Relaxed crystal structures

GaAlN2 (P3m1), relaxed in PBE:
{"group": "P3m1", "cell": {"a": 3.172, "c": 5.143}, "sites": [["Ga", "1b", "1/3", "2/3", 0], ["N", "1b", "1/3", "2/3", 0.3856], ["Al", "1c", "2/3", "1/3", 0.498], ["N", "1c", "2/3", "1/3", 0.8691]]}

ZnGa2GeN4 (Pmn21), relaxed in PBE:
{"group": "Pmn2_1", "cell": {"a": 6.463, "b": 5.541, "c": 5.245}, "sites": [["Ga", "4b", 0.2494, 0.3319, 0], ["Zn", "2a", 0, 0.1637, 0.4993], ["Ge", "2a", 0, 0.8279, 0.0003], ["N", "2a", 0, 0.8155, 0.3601], ["N", "2a", 0, 0.1525, 0.893], ["N", "4b", 0.2646, 0.3336, 0.3757]]}

ScGaN2 (P3m1), relaxed in PBE:
{"group": "P3m1", "cell": {"a": 3.388, "c": 5.302}, "sites": [["Ga", "1b", "1/3", "2/3", 0], ["N", "1b", "1/3", "2/3", 0.3708], ["Sc", "1c", "2/3", "1/3", 0.488], ["N", "1c", "2/3", "1/3", 0.8935]]}

MgGa2SiN4 (Pmn21), relaxed in PBE:
{"group": "Pmn2_1", "cell": {"a": 6.461, "b": 5.437, "c": 5.143}, "sites": [["Ga", "4b", 0.2485, 0.3299, 0], ["Mg", "2a", 0, 0.1596, 0.4928], ["Si", "2a", 0, 0.8212, 0.0012], ["N", "2a", 0, 0.8036, 0.3435], ["N", "2a", 0, 0.1344, 0.9044], ["N", "4b", 0.2773, 0.3276, 0.3823]]}

GaAlN2 (Pna21), relaxed in PBE:
{"group": "Pna2_1", "cell": {"a": 5.495, "b": 6.339, "c": 5.142}, "sites": [["Ga", "4a", 0.0849, 0.1248, 0], ["Al", "4a", 0.0821, 0.6251, -0.0003], ["N", "4a", 0.0887, 0.131, 0.3853], ["N", "4a", 0.0778, 0.6191, 0.3709]]}

MgGa2SiN4 (Pc), relaxed in PBE:
{"group": "Pn", "cell": {"a": 6.322, "b": 5.545, "c": 5.154, "beta": 90.18}, "sites": [["Ga", "2a", 0.125, 0.8258, 0], ["Ga", "2a", 0.3756, 0.345, 0.0004], ["Mg", "2a", 0.6273, 0.8322, 0.9947], ["Si", "2a", 0.8759, 0.3328, 0.0018], ["N", "2a", 0.1439, 0.8082, 0.3822], ["N", "2a", 0.3858, 0.3697, 0.3823], ["N", "2a", 0.6069, 0.8297, 0.4043], ["N", "2a", 0.8656, 0.3349, 0.3428]]}

GaBN2 (Pna21), relaxed in PBE:
{"group": "Pna2_1", "cell": {"a": 4.928, "b": 5.834, "c": 4.708}, "sites": [["Ga", "4a", 0.0917, 0.123, 0], ["B", "4a", 0.0672, 0.6246, 0.0018], ["N", "4a", 0.1158, 0.1575, 0.4129], ["N", "4a", 0.0487, 0.5921, 0.3418]]}

CaGa2SiN4 (Pmn21), relaxed in PBE:
{"group": "Pmn2_1", "cell": {"a": 6.868, "b": 5.469, "c": 5.217}, "sites": [["Ga", "4b", 0.2486, 0.3326, 0], ["Ca", "2a", 0, 0.1681, 0.479], ["Si", "2a", 0, 0.8063, 0.0018], ["N", "2a", 0, 0.76, 0.3366], ["N", "2a", 0, 0.1294, 0.9434], ["N", "4b", 0.2954, 0.3366, 0.3712]]}

MgGa2SiN4 (Cmc21), relaxed in PBE:
{"group": "Cmc2_1", "cell": {"a": 6.448, "b": 10.852, "c": 5.159}, "sites": [["Ga", "8b", 0.2582, 0.915, 0], ["Mg", "4a", 0, 0.832, 0.4945], ["Si", "4a", 0, 0.6645, 0.0011], ["N", "4a", 0, 0.6599, 0.3408], ["N", "4a", 0, 0.8236, 0.9024], ["N", "8b", 0.2753, 0.9114, 0.3826]]}

GaAlN2 (Pmc21), relaxed in PBE:
{"group": "Pmc2_1", "cell": {"a": 3.174, "b": 5.487, "c": 5.143}, "sites": [["Ga", "2b", 0.5, 0.3315, 0], ["Al", "2a", 0, 0.8342, -0.0005], ["N", "2b", 0.5, 0.3261, 0.3854], ["N", "2a", 0, 0.841, 0.3706]]}
